Relaxed surfaces of CuNiGeO4 (Imma)

Miller indices refer to the conventional cell with roughly a = 5.7 Å, b = 5.8 Å, c = 8.6 Å. A slab's termination, or an adsorbate's site, needn't be the most stable one. Unless it was free, the lattice is the bulk crystal's, which may come from another functional.

A (001) slab (12 Cu, 12 Ge, 12 Ni and 48 O atoms), relaxed in r2SCAN+U with the first 28 atoms held:
84
Lattice="8.0934 0 0 0.0771 8.0966 0 0 0 26.1679" pbc="T T F"
Ge 5.068 1.012 11.405
Ge 1.06 5.06 11.405
O 4.05 0.002 12.407
O 6.086 2.022 12.407
O 0.042 4.05 12.407
O 2.078 6.07 12.407
Ni 2.022 0 12.559
Ni 0.02 2.024 12.559
Ni 6.108 4.049 12.559
Ni 4.106 6.072 12.559
O 2.048 2.029 12.712
O 4.08 4.044 12.712
O 6.133 6.077 12.712
O 8.165 8.092 12.712
Ge 3.064 3.036 13.722
Ge 7.149 7.085 13.722
Cu 6.093 2.03 14.73
O 8.075 2.062 14.689
O 6.146 4.011 14.689
Cu 8.128 4.043 14.73
Cu 2.085 6.078 14.73
O 4.067 6.11 14.689
O 2.138 8.059 14.689
Cu 4.12 8.091 14.73
O 6.027 0.043 14.763
O 4.109 1.981 14.763
O 2.019 4.091 14.763
O 0.101 6.029 14.763
Ge 1.021 1.012 6.975
Ge 5.107 5.06 6.975
O 2.061 2.043 8.057
O 4.067 4.029 8.057
O 6.146 6.091 8.057
O 8.152 8.078 8.057
O 4.05 0.004 8.325
Ni 6.059 0.011 8.315
Ni 4.077 2.013 8.315
O 6.086 2.02 8.325
O 0.042 4.052 8.325
Ni 2.051 4.059 8.315
Ni 0.069 6.061 8.315
O 2.078 6.069 8.325
Ge 7.111 3.036 9.323
Ge 3.103 7.085 9.323
Cu 0.006 0.004 10.38
O 1.989 0.035 10.397
O 0.054 1.989 10.397
Cu 2.036 2.02 10.38
O 4.026 2.064 10.364
O 2.102 4.009 10.364
Cu 4.091 4.053 10.38
O 6.074 4.084 10.397
O 4.139 6.037 10.397
Cu 6.122 6.068 10.38
O 8.111 6.112 10.364
O 6.187 8.057 10.364
Ge 1.021 1.012 15.731
Ge 5.107 5.06 15.731
O 2.044 2.027 16.692
O 4.084 4.045 16.692
O 6.129 6.075 16.692
O 8.169 8.094 16.692
Ni 4.06 2.031 16.931
Ni 2.067 4.041 16.931
Ni 8.146 6.079 16.931
Ni 6.153 8.09 16.931
O 4.046 0 17.114
O 6.09 2.024 17.114
O 8.131 4.048 17.114
O 2.082 6.072 17.114
Ge 7.111 3.036 18.131
Ge 3.103 7.085 18.131
O 3.856 2.237 18.939
O 2.272 3.836 18.939
O 7.941 6.285 18.939
O 6.357 7.884 18.939
Cu 0.005 0.005 19.034
Cu 2.038 2.019 19.034
Cu 4.09 4.053 19.034
Cu 6.123 6.067 19.034
O 1.94 0.085 19.103
O 0.103 1.94 19.103
O 6.025 4.133 19.103
O 4.188 5.988 19.103

A (001) slab (12 Cu, 12 Ge, 12 Ni and 48 O atoms), relaxed in r2SCAN+U:
84
Lattice="8.0934 0 0 0.0771 8.0966 0 0 0 27.1437" pbc="T T F"
O 6.176 2.112 7.109
O 8.049 3.963 7.112
O 2.169 6.158 7.11
O 4.04 8.01 7.111
Ni 4.491 1.595 7.3
Ni 0.482 5.645 7.301
Ge 7.089 3.059 8.186
Ge 3.081 7.107 8.186
Cu 8.037 0.016 9.243
O 1.92 0.106 9.221
O 0.053 1.99 9.249
Cu 2.027 2.083 9.242
O 4.034 2.057 9.196
Cu 4.029 4.064 9.243
O 6.006 4.154 9.221
O 4.138 6.038 9.25
Cu 6.112 6.131 9.242
O 8.119 6.106 9.196
O 2.099 4.011 9.285
O 6.184 8.06 9.284
Ge 5.075 1.005 10.29
Ge 1.067 5.053 10.29
O 4.007 0.026 11.266
O 6.064 2.066 11.266
O 8.092 4.074 11.267
O 2.056 6.114 11.266
Ni 1.988 0.036 11.389
Ni 8.09 2.049 11.397
Ni 6.073 4.085 11.389
Ni 4.081 6.097 11.397
O 8.062 0.022 11.556
O 2.023 2.056 11.556
O 4.054 4.07 11.556
O 6.108 6.104 11.556
Ge 3.04 3.061 12.567
Ge 7.126 7.109 12.567
O 8.05 2.087 13.538
O 6.119 4.038 13.533
O 4.042 6.136 13.538
O 2.111 8.086 13.533
Cu 4.016 0.021 13.575
O 6.003 0.068 13.606
O 4.082 2.008 13.611
Cu 6.067 2.056 13.574
O 1.995 4.116 13.606
Cu 8.101 4.069 13.575
O 0.073 6.057 13.611
Cu 2.059 6.105 13.574
Ge 0.997 1.036 14.584
Ge 5.082 5.085 14.584
O 8.071 0.029 15.59
O 2.013 2.048 15.589
O 4.063 4.078 15.59
O 6.098 6.096 15.589
Ni 6.044 0.026 15.744
Ni 2.036 4.074 15.744
Ni 4.032 2.059 15.752
Ni 8.117 6.108 15.752
O 4.018 0.04 15.88
O 6.05 2.052 15.88
O 8.104 4.088 15.88
O 2.042 6.1 15.88
Ge 7.118 3.029 16.863
Ge 3.109 7.077 16.863
Cu 8.065 0.048 17.907
O 0.064 1.979 17.854
Cu 1.995 2.052 17.902
O 3.969 2.124 17.922
O 2.086 4.023 17.892
Cu 4.057 4.097 17.907
O 4.149 6.027 17.855
Cu 6.08 6.101 17.902
O 8.055 6.172 17.923
O 6.17 8.071 17.892
O 1.988 0.039 17.955
O 6.074 4.087 17.955
Ge 5.042 1.034 18.967
Ge 1.035 5.082 18.967
Ni 6.529 3.616 19.845
Ni 2.519 7.665 19.845
O 4.129 0.083 20.04
O 6.007 1.932 20.04
O 0.123 4.129 20.039
O 1.999 5.98 20.041

A (103) slab (16 Cu, 16 Ge, 16 Ni and 64 O atoms), relaxed in r2SCAN+U:
112
Lattice="10.005 0 0 -3.3105 11.016 0 0 0 24.4485" pbc="T T F"
Ni 6.005 9.305 7.454
O -0.649 2.704 7.677
O 4.501 2.845 7.692
O -1.517 5.654 7.674
O -2.422 8.322 7.737
O 2.822 8.349 7.706
O -3.23 10.997 7.737
O 5.385 0.139 7.955
O 3.746 5.586 7.953
Ge 2.965 2.412 8.301
Ni -0.146 4.453 8.266
Cu 5.261 4.574 8.347
Ge 1.28 7.864 8.288
Ni -1.602 10.033 8.348
Cu 6.083 1.821 8.351
Cu 4.349 7.266 8.404
Cu 3.507 10.088 8.4
Ge 9.325 1.32 8.647
Ge 7.684 6.783 8.643
O 2.663 0.773 8.729
O 0.999 6.25 8.749
O 0.162 9.09 8.716
O 1.8 3.574 8.751
O 7.647 0.758 9.006
O 6.739 3.518 8.99
O 5.978 6.322 8.999
O 5.039 9.014 9.056
Ni 2.615 5.271 9.555
Ni 0.974 10.816 9.567
O -0.765 4.269 10.234
O -2.408 9.784 10.244
O 0.105 1.507 10.305
O -1.559 7.057 10.301
O 4.925 1.496 10.494
Ge 7.516 3.752 10.541
O 4.107 4.209 10.484
O 3.285 7.009 10.465
O 2.469 9.722 10.471
Ge 5.901 9.273 10.628
Cu 1.66 0.493 10.929
Ni 6.668 0.514 10.924
Cu 0.808 3.252 10.904
Cu -0.016 5.981 10.906
Ni 5.019 5.985 10.92
Cu -0.83 8.761 10.928
Ge 4.129 2.74 11.425
O 1.579 4.975 11.448
Ge 2.471 8.241 11.405
O 7.527 2.259 11.478
O 6.701 5.005 11.475
O 5.873 7.763 11.494
O -0.066 10.483 11.462
O 5.045 10.516 11.497
O 2.389 2.218 11.583
O 0.74 7.721 11.566
Ni 9.098 1.246 12.223
Ni 7.452 6.714 12.221
O 5.798 0.24 12.878
O 4.15 5.74 12.862
O 0.67 0.193 12.955
O -0.16 2.956 12.975
O 4.97 2.987 13.004
Ge 2.412 5.22 13.029
O -0.984 5.698 12.971
O -1.814 8.462 12.952
O 3.306 8.496 12.989
Ge 0.758 10.736 13.049
Ni 1.524 1.973 13.521
Cu 6.561 1.967 13.547
Cu 5.728 4.719 13.547
Ni -0.125 7.445 13.516
Cu 4.885 7.454 13.524
Cu 4.053 10.228 13.523
Ge -2.673 9.701 13.826
Ge -0.977 4.206 13.912
O 3.256 0.954 13.985
O 2.435 3.747 13.964
O 1.616 6.469 13.954
O 0.765 9.25 13.976
O 6.447 6.456 14.147
O 8.111 0.907 14.15
O 7.302 3.691 14.215
O 5.633 9.19 14.201
Ni 3.924 2.694 14.894
Ni 2.257 8.163 14.882
O 0.565 1.637 15.444
O -1.104 7.199 15.437
O -1.797 9.963 15.391
O -0.188 4.443 15.458
O 5.541 1.714 15.705
O 4.742 4.389 15.698
O 3.879 7.189 15.723
O 3.066 9.891 15.735
Ge 8.864 1.177 15.809
Ge 7.223 6.643 15.807
Cu 2.187 0.706 16.047
Cu -0.265 8.871 16.045
Cu 1.287 3.372 16.099
Cu 0.452 6.149 16.097
Ni 4.832 8.944 16.099
Ge 5.258 0.101 16.171
Ni 6.691 3.509 16.183
Ge 3.579 5.55 16.162
O 2.808 2.376 16.512
O 1.173 7.821 16.507
O 2.034 5.112 16.746
O 6.468 7.99 16.706
O 0.399 10.625 16.729
O 5.663 10.65 16.707
O 8.061 2.307 16.776
O 7.19 5.259 16.776
Ni -2.756 9.68 16.998

A (112) slab (8 Cu, 8 Ge, 8 Ni and 32 O atoms), relaxed in r2SCAN+U with the first 22 atoms held:
56
Lattice="5.9299 0 0 0.0526 8.0968 0 0 0 25.9203" pbc="T T F"
O 0.51 1.961 11.298
Ge 5.012 0.951 11.35
O 3.534 2 11.401
Ni 0.635 3.987 11.399
Cu 3.601 3.981 11.404
O 3.67 5.968 11.392
O 0.764 6.015 11.499
Ge 2.196 7.023 11.453
O 2.218 3.939 12.824
O 5.103 8.028 12.772
Cu 2.213 1.958 12.877
Ni 5.199 6 12.877
O 2.244 8.067 12.935
O 5.293 3.971 12.986
Ge 2.277 4.978 14.308
O 3.704 5.989 14.256
O 0.882 1.899 14.35
Ge 5.338 2.954 14.411
O 0.799 6.028 14.359
Cu 0.866 8.009 14.362
Ni 3.83 8.015 14.357
O 3.906 1.946 14.457
O 0.326 3.992 7.45
O 2.838 6.101 7.952
O 3.819 1.935 8.381
Ge 1.489 5.053 8.37
O 0.7 1.713 8.523
Ge 5.304 2.899 8.518
O 0.196 6.268 8.539
Ni 3.462 7.901 8.528
Cu 0.542 8.033 8.719
Ni 2.183 2.041 9.796
O 1.922 4.053 9.784
Cu 4.879 5.987 9.891
O 4.877 7.976 9.929
O 4.997 4.009 9.97
O 2.177 8.049 10.01
O 2.331 3.958 15.713
Ni 2.429 1.908 15.822
Cu 5.366 5.96 15.826
O 5.422 7.935 15.794
O 5.386 4.013 15.906
O 2.54 7.93 15.959
Ge 5.433 0.952 17.242
O 0.937 1.962 17.197
O 3.984 1.971 17.211
Ni 1.116 3.946 17.283
Cu 3.948 3.898 17.354
O 4.061 5.895 17.439
Ge 2.567 7 17.472
O 1.133 5.914 17.563
O 2.545 3.585 18.6
Ni 5.547 6.45 18.606
Cu 2.532 1.73 18.658
O 5.443 0.155 18.759
O 2.585 7.986 18.872

A (101) slab (12 Cu, 12 Ge, 12 Ni and 48 O atoms), relaxed in r2SCAN+U with the first 36 atoms held:
84
Lattice="5.9299 0 0 -0.3543 10.061 0 0 0 28.4226" pbc="T T F"
O 5.006 2.161 11.796
O 0.528 4.644 11.831
O 1.864 7.192 11.796
O 3.316 9.674 11.831
O 2.151 2.092 11.946
O 3.552 4.619 11.944
O 4.938 7.123 11.946
O 0.41 9.65 11.944
Ge 2.196 0.431 12.5
Ge 4.984 5.462 12.5
Ni 2.057 3.797 13.051
Ni 4.844 8.828 13.051
Ge 5.064 2.129 13.608
Ge 1.922 7.16 13.608
O 5.103 0.469 14.158
O 0.562 2.977 14.159
O 1.961 5.499 14.158
O 3.35 8.008 14.159
O 2.244 0.405 14.313
O 3.587 2.949 14.266
O 5.032 5.436 14.313
O 0.445 7.979 14.266
Cu 2.265 2.046 15.435
Cu 3.653 4.549 15.433
Ni 0.688 4.557 15.433
Cu 5.053 7.076 15.435
Cu 0.511 9.579 15.433
Ni 3.475 9.587 15.433
O 0.935 1.132 16.592
O 2.271 3.68 16.557
O 3.723 6.163 16.592
O 5.059 8.71 16.557
O 3.959 1.108 16.705
O 5.345 3.611 16.707
O 0.817 6.138 16.705
O 2.203 8.641 16.707
O 2.457 2.893 6.86
O 3.516 9.773 6.979
Ni 3.595 1.527 7.21
O 1.739 5.661 7.198
O 0.746 0.064 7.409
O 5.18 7.435 7.367
Ge 2.504 4.287 7.85
Ge 4.885 9.146 7.78
O 4.293 4.571 8.179
Ni 1.535 7.214 8.237
Ge 4.723 6.209 8.598
Ge 1.64 0.49 8.9
O 3.147 1.392 9.169
O 3.197 6.704 9.412
O 1.578 8.884 9.418
O 0.365 1.5 9.628
O 2.011 3.966 9.638
O 0.242 6.378 9.559
O 4.724 9.028 9.593
Ni 3.409 2.914 10.636
Cu 3.227 8.169 10.629
Cu 4.991 0.571 10.678
Cu 0.5 3.063 10.673
Cu 1.971 5.587 10.706
Ni 0.305 8.037 10.72
Ge 5.387 1.95 17.244
Ge 2.25 6.985 17.276
Ni 2.491 0.29 17.85
Ni 5.267 5.274 17.82
Ge 2.333 3.611 18.361
Ge 5.115 8.712 18.362
O 3.732 4.489 18.926
O 5.177 7.042 18.949
O 2.38 1.975 19.014
O 5.399 1.957 19.002
O 0.882 4.423 18.988
O 0.612 9.524 18.985
O 3.682 9.49 18.971
O 2.282 6.991 19.165
Ni 3.88 6.048 20.079
Cu 0.805 6.092 20.055
Cu 2.252 8.784 20.102
Ni 0.9 1.113 20.263
Cu 3.947 1.336 20.305
Cu 5.594 3.485 20.343
O 5.384 5.31 21.033
O 2.523 0.268 21.082
O 5.394 1.936 21.429
